Relaxed point defects in Zr4TeSe7 (P3m1)

Each is one defect in a periodic cell, named by the atoms that it adds and removes. Nearby atoms may have rearranged, and its site needn't be the most stable one. Unless it was free, the lattice is the bulk crystal's, which may come from another functional.

Zr in place of one Se atom (Se27Te4Zr17, charge -1, atomic moments summing to 0.4 μB), loosely relaxed in r2SCAN+rVV10:
48
Lattice="7.6271 0 -6.3079 7.6271 0 6.3079 0 -13.2105 0" pbc="T T T"
Se 7.619 -10.972 -4.805
Te 7.588 -4.528 -4.56
Zr 5.66 -7.634 -2.874
Se 7.703 -8.833 -1.877
Se 3.689 -8.847 -1.765
Se 9.482 -5.437 -1.692
Se 5.69 -5.344 -1.732
Se 1.907 -12.149 -1.571
Se 5.724 -12.121 -1.647
Se 9.544 -12.125 -1.573
Se 11.492 -8.806 -1.555
Se 3.791 -2.218 -1.614
Se 7.647 -2.2 -1.56
Se 11.426 -2.188 -1.609
Se 13.366 -5.573 -1.538
Zr 13.436 -10.055 -0.209
Zr 5.74 -9.772 -0.208
Zr 7.503 -6.683 -0.193
Zr 11.24 -6.548 -0.218
Zr 2.002 -9.867 -0.072
Zr 9.35 -9.808 -0.107
Zr 3.929 -6.661 -0.132
Zr 13.3 -3.294 -0.081
Zr 3.871 -0.01 -0.075
Zr 7.59 -13.168 -0.03
Zr 5.702 -3.379 -0.032
Zr 2.005 -3.293 -0.018
Zr 9.513 -3.267 -0.025
Zr 0.052 -0.021 0.037
Zr 11.407 -0.018 -0.015
Se 7.601 -10.976 1.493
Se 1.906 -7.7 1.497
Se 5.722 -7.725 1.512
Se 9.543 -7.672 1.468
Se 11.441 -4.503 1.5
Se 3.821 -4.448 1.543
Se 13.346 -1.151 1.536
Se 5.725 -1.097 1.518
Se 9.522 -1.083 1.546
Se 1.934 -1.125 1.551
Te 11.474 -10.899 1.711
Te 3.855 -10.992 1.757
Te 7.622 -4.454 1.772
Se 9.585 -5.466 4.624
Se 5.741 -12.18 4.682
Se 7.624 -8.803 4.666
Se 7.64 -2.212 4.774
Zr 7.84 -6.599 6.102

Zr in place of one Te atom (Se28Te3Zr17, charge +2), relaxed in r2SCAN+rVV10:
48
Lattice="7.6271 0 -6.3079 7.6271 0 6.3079 0 -13.2105 0" pbc="T T T"
Zr 7.633 -6.624 -6.302
Se 7.691 -11.045 -4.814
Te 7.609 -4.39 -4.474
Zr 11.368 -10.865 -3.021
Se 9.533 -12.164 -1.733
Se 7.607 -8.773 -1.672
Se 5.71 -12.091 -1.637
Se 3.817 -8.787 -1.582
Se 11.508 -8.71 -1.643
Se 9.531 -5.543 -1.572
Se 3.813 -2.211 -1.638
Se 7.589 -2.213 -1.576
Se 11.433 -2.218 -1.643
Se 1.911 -5.535 -1.539
Se 5.722 -5.522 -1.526
Se 13.359 -5.538 -1.536
Zr 9.538 -9.891 -0.159
Zr 3.836 -0.076 -0.158
Zr 7.587 -13.153 -0.051
Zr 1.912 -9.88 -0.122
Zr 5.802 -9.868 -0.132
Zr 9.526 -3.292 -0.089
Zr 13.303 -3.34 -0.075
Zr 3.829 -6.601 0.041
Zr 7.647 -6.635 0.022
Zr 1.945 -3.347 -0.021
Zr 5.704 -3.306 -0.025
Zr 0.093 -0.079 -0.044
Zr 11.445 -0.108 -0.01
Zr 13.442 -9.86 0.067
Zr 11.384 -6.582 0.061
Se 7.575 -10.968 1.501
Se 9.501 -1.068 1.483
Se 13.373 -1.061 1.484
Se 1.951 -1.041 1.513
Se 5.671 -0.997 1.521
Se 1.95 -7.821 1.587
Se 5.705 -7.819 1.574
Se 9.499 -7.746 1.573
Se 13.319 -7.721 1.582
Se 3.813 -4.403 1.588
Se 11.414 -4.383 1.551
Te 11.388 -11.003 1.74
Te 7.629 -4.373 1.832
Se 5.66 -12.048 4.596
Se 9.548 -12.106 4.7
Se 7.643 -8.791 4.721
Se 7.65 -2.223 4.727

Zr in place of one Te atom (Se28Te3Zr17, charge +4), loosely relaxed in r2SCAN+rVV10:
48
Lattice="7.6271 0 -6.3079 7.6271 0 6.3079 0 -13.2105 0" pbc="T T T"
Se 7.688 -11.031 -4.852
Te 7.622 -4.388 -4.497
Zr 11.439 -10.958 -3.031
Se 9.55 -12.088 -1.728
Se 11.44 -8.803 -1.675
Se 3.818 -2.244 -1.668
Se 11.447 -2.201 -1.675
Se 5.715 -12.105 -1.64
Se 3.818 -8.785 -1.62
Se 7.644 -8.786 -1.644
Se 1.915 -5.531 -1.582
Se 5.721 -5.527 -1.586
Se 9.546 -5.528 -1.589
Se 7.579 -2.195 -1.628
Zr 1.86 -9.85 -0.184
Zr 5.774 -9.853 -0.179
Zr 3.815 -0.099 -0.223
Zr 5.691 -3.361 -0.051
Zr 9.517 -3.265 -0.136
Zr 13.369 -3.265 -0.129
Zr 0.136 -0.069 -0.051
Zr 9.465 -9.854 0.034
Zr 13.425 -9.853 0.033
Zr 3.821 -6.612 0.023
Zr 7.618 -6.601 -0.034
Zr 1.945 -3.357 -0.05
Zr 7.501 -0.066 -0.036
Zr 11.446 -0.109 -0.038
Zr 11.448 -6.446 0.053
Se 7.578 -11.029 1.463
Se 1.932 -7.814 1.54
Se 5.7 -7.821 1.548
Se 9.559 -7.712 1.523
Se 13.333 -7.716 1.527
Se 11.444 -4.333 1.514
Se 9.513 -1.065 1.459
Se 13.385 -1.058 1.457
Se 1.982 -1.033 1.506
Se 5.65 -1.037 1.508
Se 3.818 -4.404 1.565
Te 11.446 -11.026 1.749
Te 7.647 -4.39 1.808
Se 5.715 -12.08 4.576
Se 9.551 -12.1 4.659
Se 7.615 -8.782 4.66
Se 5.715 -5.523 4.717
Se 7.678 -2.2 4.677
Zr 7.637 -6.597 6.272

Zr in place of one Te atom (Se28Te3Zr17, charge +6), relaxed in r2SCAN+rVV10:
48
Lattice="7.6271 0 -6.3079 7.6271 0 6.3079 0 -13.2105 0" pbc="T T T"
Se 7.737 -10.984 -4.89
Te 7.644 -4.387 -4.479
Zr 11.418 -10.892 -2.849
Se 3.819 -2.397 -1.774
Se 9.544 -12.053 -1.69
Se 3.82 -8.829 -1.68
Se 7.794 -8.734 -1.714
Se 5.695 -12.121 -1.641
Se 11.439 -8.743 -1.598
Se 5.745 -5.555 -1.589
Se 9.568 -5.521 -1.563
Se 13.319 -5.516 -1.564
Se 7.593 -2.189 -1.601
Se 11.445 -2.158 -1.645
Zr 1.701 -9.772 -0.4
Zr 5.933 -9.775 -0.392
Zr 3.819 -0.318 -0.394
Zr 9.527 -3.24 -0.108
Zr 13.362 -3.236 -0.101
Zr 3.818 -6.663 -0.036
Zr 7.672 -6.566 -0.01
Zr 15.218 -6.564 -0.021
Zr 1.937 -3.429 -0.049
Zr 5.704 -3.429 -0.047
Zr 0.178 -0.082 -0.022
Zr 7.456 -0.078 -0.002
Zr 11.446 -0.1 0.012
Zr 9.514 -9.83 0.14
Zr 13.379 -9.831 0.127
Zr 11.446 -6.37 0.135
Se 7.529 -10.979 1.429
Se 1.95 -7.923 1.466
Se 5.688 -7.919 1.469
Se 3.819 -4.478 1.544
Se 5.576 -1.058 1.482
Se 9.492 -1.05 1.483
Se 2.055 -1.05 1.476
Se 13.403 -1.043 1.481
Se 9.567 -7.679 1.582
Se 13.33 -7.68 1.574
Se 11.448 -4.278 1.579
Te 11.448 -11.035 1.822
Te 7.625 -4.387 1.832
Se 5.695 -12.036 4.6
Se 7.468 -8.728 4.584
Se 9.573 -12.12 4.66
Se 9.525 -5.552 4.714
Se 7.668 -2.195 4.702

Zr in place of one Te atom (Se28Te3Zr17, charge -2), relaxed in r2SCAN+rVV10:
48
Lattice="7.6271 0 -6.3079 7.6271 0 6.3079 0 -13.2105 0" pbc="T T T"
Se 7.645 -10.986 -4.777
Te 7.607 -4.408 -4.495
Zr 11.426 -11.011 -2.868
Se 9.407 -12.172 -1.787
Se 11.435 -8.683 -1.78
Se 7.585 -8.809 -1.669
Se 11.44 -2.223 -1.67
Se 9.5 -5.518 -1.559
Se 3.817 -2.147 -1.553
Se 1.935 -12.11 -1.536
Se 5.698 -12.11 -1.541
Se 3.817 -8.819 -1.514
Se 1.915 -5.488 -1.507
Se 5.717 -5.494 -1.497
Se 7.607 -2.206 -1.544
Zr 11.437 -13.112 -0.21
Zr 9.595 -9.957 -0.194
Zr 13.275 -9.958 -0.197
Zr 1.809 -9.899 -0.086
Zr 5.821 -9.896 -0.068
Zr 13.291 -3.258 -0.053
Zr 3.833 -13.205 -0.005
Zr 7.753 -13.133 -0.014
Zr 15.121 -13.14 -0.028
Zr 7.675 -6.665 -0.02
Zr 11.441 -6.741 -0.034
Zr 15.218 -6.652 -0.017
Zr 3.808 -6.606 0.025
Zr 9.589 -3.263 -0.049
Zr 1.924 -3.241 0.03
Zr 5.717 -3.246 0.014
Se 7.613 -10.982 1.544
Se 9.544 -7.757 1.528
Se 13.344 -7.763 1.516
Se 11.44 -4.431 1.504
Se 9.581 -1.097 1.51
Se 13.303 -1.09 1.514
Se 1.914 -7.79 1.567
Se 5.713 -7.791 1.565
Se 3.817 -4.418 1.583
Se 1.898 -1.012 1.555
Se 5.727 -1.028 1.569
Te 11.442 -11.018 1.744
Te 7.647 -4.417 1.809
Se 5.833 -12.166 4.509
Se 7.666 -8.802 4.642
Se 5.754 -5.514 4.755
Se 7.652 -2.213 4.768

Zr in place of one Te atom (Se28Te3Zr17, charge +3, atomic moments summing to 0.7 μB), relaxed in r2SCAN+rVV10:
48
Lattice="7.6271 0 -6.3079 7.6271 0 6.3079 0 -13.2105 0" pbc="T T T"
Zr 7.63 -6.619 -6.3
Se 7.689 -11.044 -4.817
Te 7.62 -4.389 -4.471
Zr 11.372 -10.873 -3.059
Se 9.537 -12.128 -1.718
Se 7.623 -8.776 -1.655
Se 5.709 -12.093 -1.629
Se 3.814 -8.795 -1.594
Se 11.477 -8.738 -1.628
Se 9.536 -5.535 -1.559
Se 3.814 -2.234 -1.643
Se 7.592 -2.208 -1.583
Se 11.439 -2.207 -1.637
Se 1.91 -5.537 -1.538
Se 5.718 -5.529 -1.531
Se 13.353 -5.535 -1.539
Zr 5.792 -9.86 -0.151
Zr 3.825 -0.097 -0.192
Zr 1.889 -9.869 -0.132
Zr 9.508 -9.879 -0.069
Zr 9.526 -3.282 -0.089
Zr 13.33 -3.308 -0.08
Zr 3.825 -6.623 0.047
Zr 7.638 -6.626 0.012
Zr 1.939 -3.358 -0.023
Zr 5.705 -3.334 -0.023
Zr 0.107 -0.069 -0.046
Zr 11.448 -0.095 -0.017
Zr 7.551 0.001 -0.03
Zr 13.435 -9.863 0.065
Zr 11.412 -6.516 0.083
Se 7.568 -10.992 1.49
Se 9.508 -1.066 1.483
Se 13.378 -1.059 1.479
Se 1.963 -1.033 1.51
Se 5.658 -1.013 1.517
Se 1.945 -7.827 1.589
Se 5.703 -7.824 1.577
Se 9.526 -7.737 1.568
Se 13.323 -7.721 1.576
Se 3.816 -4.412 1.579
Se 11.429 -4.36 1.56
Te 11.411 -11.007 1.757
Te 7.635 -4.385 1.833
Se 5.66 -12.044 4.583
Se 9.55 -12.098 4.689
Se 7.631 -8.79 4.709
Se 7.654 -2.218 4.718

Zr in place of one Te atom (Se28Te3Zr17, charge +1, atomic moments summing to 0.9 μB), relaxed in r2SCAN+rVV10:
48
Lattice="7.6271 0 -6.3079 7.6271 0 6.3079 0 -13.2105 0" pbc="T T T"
Se 7.661 -10.989 -4.839
Te 7.619 -4.399 -4.452
Zr 11.436 -10.931 -2.783
Se 9.427 -12.186 -1.739
Se 7.705 -8.743 -1.716
Se 11.436 -8.598 -1.713
Se 3.816 -2.297 -1.651
Se 1.945 -12.086 -1.575
Se 5.687 -12.094 -1.575
Se 11.442 -2.203 -1.638
Se 3.813 -8.851 -1.539
Se 1.897 -5.524 -1.522
Se 5.73 -5.526 -1.517
Se 9.533 -5.495 -1.531
Se 13.347 -5.492 -1.524
Se 7.601 -2.225 -1.539
Zr 1.689 -9.814 -0.224
Zr 5.935 -9.816 -0.227
Zr 3.816 -0.196 -0.22
Zr 11.442 -13.148 -0.119
Zr 9.627 -9.934 -0.129
Zr 13.246 -9.937 -0.137
Zr 7.635 -13.198 -0.002
Zr 3.812 -6.632 0.024
Zr 7.702 -6.613 0.014
Zr 15.19 -6.613 0.015
Zr 1.911 -3.347 0.016
Zr 5.726 -3.347 0.017
Zr 9.576 -3.244 -0.036
Zr 13.304 -3.24 -0.026
Zr 11.443 -6.593 0.083
Se 7.596 -10.983 1.478
Se 1.908 -7.833 1.538
Se 5.721 -7.835 1.531
Se 9.549 -1.057 1.52
Se 13.334 -1.052 1.52
Se 1.965 -1.025 1.508
Se 5.659 -1.033 1.512
Se 9.547 -7.755 1.561
Se 13.337 -7.758 1.558
Se 3.817 -4.446 1.591
Se 11.439 -4.375 1.579
Te 11.442 -11.011 1.804
Te 7.643 -4.402 1.858
Se 5.822 -12.184 4.562
Se 7.546 -8.739 4.597
Se 7.654 -2.235 4.77
Zr 7.616 -13.202 6.292

Zr in place of one Te atom (Se28Te3Zr17, charge +5, atomic moments summing to 0.4 μB), relaxed in r2SCAN+rVV10:
48
Lattice="7.6271 0 -6.3079 7.6271 0 6.3079 0 -13.2105 0" pbc="T T T"
Se 7.707 -11.007 -4.859
Te 7.634 -4.385 -4.495
Zr 11.43 -10.941 -2.963
Se 9.543 -12.069 -1.705
Se 7.715 -8.772 -1.68
Se 3.817 -2.315 -1.73
Se 11.446 -2.167 -1.655
Se 5.698 -12.106 -1.63
Se 3.818 -8.816 -1.642
Se 11.44 -8.778 -1.638
Se 5.728 -5.535 -1.587
Se 9.55 -5.524 -1.588
Se 7.593 -2.191 -1.615
Zr 1.77 -9.803 -0.275
Zr 5.868 -9.803 -0.274
Zr 3.817 -0.23 -0.307
Zr 1.936 -3.392 -0.053
Zr 5.701 -3.391 -0.052
Zr 9.528 -3.258 -0.125
Zr 13.36 -3.259 -0.12
Zr 3.818 -6.648 -0.005
Zr 7.648 -6.583 -0.03
Zr 0.154 -0.071 -0.039
Zr 7.478 -0.069 -0.024
Zr 11.447 -0.094 -0.005
Zr 9.501 -9.845 0.098
Zr 13.392 -9.846 0.091
Zr 11.446 -6.405 0.076
Se 7.558 -11.003 1.455
Se 1.929 -7.852 1.508
Se 5.705 -7.853 1.511
Se 9.57 -7.687 1.545
Se 13.325 -7.69 1.542
Se 3.819 -4.444 1.544
Se 11.447 -4.31 1.546
Se 5.614 -1.054 1.498
Se 9.501 -1.063 1.466
Se 13.393 -1.058 1.466
Se 2.015 -1.049 1.491
Te 11.446 -11.028 1.806
Te 7.634 -4.389 1.812
Se 5.71 -12.059 4.593
Se 7.548 -8.77 4.625
Se 9.567 -12.105 4.671
Se 5.712 -5.521 4.719
Se 9.537 -5.536 4.717
Se 7.667 -2.197 4.689
Zr 7.615 -6.58 6.275

Zr in place of one Te atom (Se28Te3Zr17, charge -1, atomic moments summing to 0.4 μB), relaxed in r2SCAN+rVV10:
48
Lattice="7.6271 0 -6.3079 7.6271 0 6.3079 0 -13.2105 0" pbc="T T T"
Se 7.653 -10.981 -4.798
Te 7.605 -4.411 -4.464
Zr 11.436 -10.992 -2.78
Se 9.402 -12.178 -1.766
Se 11.438 -8.645 -1.764
Se 7.652 -8.764 -1.709
Se 11.439 -2.211 -1.654
Se 3.815 -2.247 -1.608
Se 1.944 -12.097 -1.533
Se 5.688 -12.102 -1.541
Se 3.814 -8.854 -1.513
Se 1.914 -5.495 -1.503
Se 5.715 -5.5 -1.497
Se 9.509 -5.5 -1.542
Se 13.374 -5.498 -1.537
Se 7.606 -2.216 -1.54
Zr 11.439 -13.097 -0.186
Zr 9.634 -9.956 -0.183
Zr 13.241 -9.957 -0.183
Zr 1.703 -9.841 -0.173
Zr 5.921 -9.841 -0.173
Zr 3.823 -0.154 -0.137
Zr 15.144 -13.16 -0.017
Zr 7.734 -13.148 -0.008
Zr 11.443 -6.707 0
Zr 3.81 -6.628 0.028
Zr 7.701 -6.633 -0.003
Zr 15.19 -6.626 0
Zr 1.896 -3.293 0.04
Zr 5.743 -3.296 0.03
Zr 9.591 -3.233 -0.033
Zr 13.287 -3.231 -0.037
Se 7.602 -10.973 1.518
Se 1.906 -7.819 1.546
Se 5.722 -7.82 1.54
Se 13.34 -7.753 1.534
Se 9.544 -7.749 1.541
Se 11.44 -4.406 1.523
Se 9.565 -1.08 1.531
Se 13.316 -1.078 1.535
Se 1.936 -1.015 1.533
Se 5.689 -1.021 1.541
Se 3.816 -4.444 1.583
Te 11.44 -11.014 1.778
Te 7.65 -4.415 1.844
Se 5.847 -12.176 4.535
Se 7.601 -8.761 4.604
Se 7.65 -2.222 4.771
